Relaxed structures: Pt(111) on TeO2(101) (paratellurite structure)

The metal film is strained to fit the substrate, and the learned potential PET-MAD placed it. DFT then relaxed the substrate's upper half and the film's two nearest planes, with the rest of the film rigid.

The substrate's slab alone (48 O and 24 Te atoms), relaxed in r2SCAN+rVV10:
72
Lattice="0 -9.5752 0 9.0077 -4.7876 0 0 0 30.9934" pbc="T T F"
O 3.955 -8.703 5.5
O 3.955 -3.915 5.5
Te 2.203 -9.536 5.586
Te 2.203 -4.748 5.586
O 0.146 -5.513 5.708
O 0.146 -0.725 5.708
O 6.679 -8.874 5.995
O 6.679 -4.086 5.995
Te 5.418 -12.3 6.303
Te 5.418 -7.512 6.303
O 1.466 -8.177 6.652
O 1.466 -3.389 6.652
O 2.874 -10.651 7.035
O 2.874 -5.863 7.035
Te 8.121 -9.779 7.188
Te 8.121 -4.992 7.188
O 6.875 -11.179 7.422
O 6.875 -6.391 7.422
O 4.768 -7.904 8.042
O 4.768 -3.116 8.042
Te 2.054 -7.071 8.329
O 0.309 -6.436 8.345
Te 2.054 -2.284 8.329
O 0.309 -1.649 8.345
Te 5.123 -9.473 9.475
Te 5.123 -4.686 9.475
O 2.47 -10.256 9.624
O 6.905 -8.919 9.65
O 2.47 -5.468 9.624
O 6.905 -4.131 9.65
O 0.498 -8.469 10.205
O 0.498 -3.682 10.205
Te 8.039 -12.084 10.493
Te 8.039 -7.296 10.493
O 4.236 -8.334 10.691
O 4.236 -3.546 10.691
O 5.587 -10.704 11.153
O 5.587 -5.917 11.153
Te 1.806 -9.706 11.335
Te 1.806 -4.918 11.335
O 0.323 -6.075 11.61
O 0.323 -1.288 11.61
O 7.351 -12.652 12.178
O 7.351 -7.864 12.178
O 2.916 -6.536 12.158
O 2.916 -1.749 12.158
Te 4.706 -11.872 12.337
Te 4.706 -7.085 12.337
Te 7.763 -9.463 13.474
O 0.501 -8.832 13.464
Te 7.763 -4.676 13.474
O 0.501 -4.045 13.464
O 5.042 -10.315 13.782
O 5.042 -5.528 13.782
O 2.938 -8.793 14.394
O 2.938 -4.006 14.394
Te 1.695 -7.392 14.626
Te 1.695 -2.604 14.626
O 6.941 -13.044 14.767
O 6.941 -8.257 14.767
O 8.34 -10.574 15.152
O 8.34 -5.787 15.152
Te 4.393 -9.916 15.517
Te 4.393 -5.128 15.517
O 3.128 -6.486 15.829
O 3.128 -1.698 15.829
O 0.657 -7.911 16.1
O 0.657 -3.123 16.1
Te 7.608 -11.933 16.22
Te 7.608 -7.146 16.22
O 5.854 -11.105 16.32
O 5.854 -6.318 16.32

The strained film alone (52 Pt atoms), relaxed in r2SCAN+rVV10:
52
Lattice="0 -9.5752 0 9.0077 -4.7876 0 0 0 30.9934" pbc="T T F"
Pt 8.624 -11.332 18.561
Pt 5.853 -10.595 18.56
Pt 3.081 -9.859 18.561
Pt 0.31 -9.122 18.561
Pt 7.931 -8.754 18.56
Pt 5.16 -8.017 18.56
Pt 2.388 -7.281 18.561
Pt 7.239 -6.176 18.561
Pt 4.467 -5.44 18.561
Pt 1.695 -4.703 18.561
Pt 6.545 -3.598 18.56
Pt 3.774 -2.862 18.56
Pt 1.002 -2.125 18.561
Pt 8.134 -12.846 20.832
Pt 5.362 -12.11 20.832
Pt 7.441 -10.268 20.832
Pt 4.669 -9.532 20.832
Pt 1.898 -8.795 20.832
Pt 6.748 -7.69 20.832
Pt 3.976 -6.954 20.832
Pt 1.205 -6.217 20.832
Pt 8.827 -5.849 20.832
Pt 6.055 -5.112 20.832
Pt 3.283 -4.376 20.832
Pt 0.512 -3.639 20.832
Pt 2.591 -1.798 20.832
Pt 6.968 -11.769 23.077
Pt 4.196 -11.032 23.077
Pt 1.425 -10.295 23.077
Pt 6.275 -9.191 23.077
Pt 3.503 -8.454 23.077
Pt 0.732 -7.717 23.077
Pt 8.354 -7.349 23.077
Pt 5.582 -6.613 23.077
Pt 2.81 -5.876 23.077
Pt 0.039 -5.14 23.077
Pt 7.661 -4.771 23.077
Pt 4.889 -4.035 23.077
Pt 2.118 -3.298 23.077
Pt 8.585 -11.4 25.343
Pt 5.813 -10.664 25.343
Pt 3.041 -9.927 25.343
Pt 0.27 -9.191 25.343
Pt 7.892 -8.822 25.343
Pt 5.12 -8.086 25.343
Pt 2.348 -7.349 25.343
Pt 7.199 -6.244 25.343
Pt 4.427 -5.508 25.343
Pt 1.656 -4.771 25.343
Pt 6.506 -3.666 25.343
Pt 3.734 -2.93 25.343
Pt 0.963 -2.193 25.343
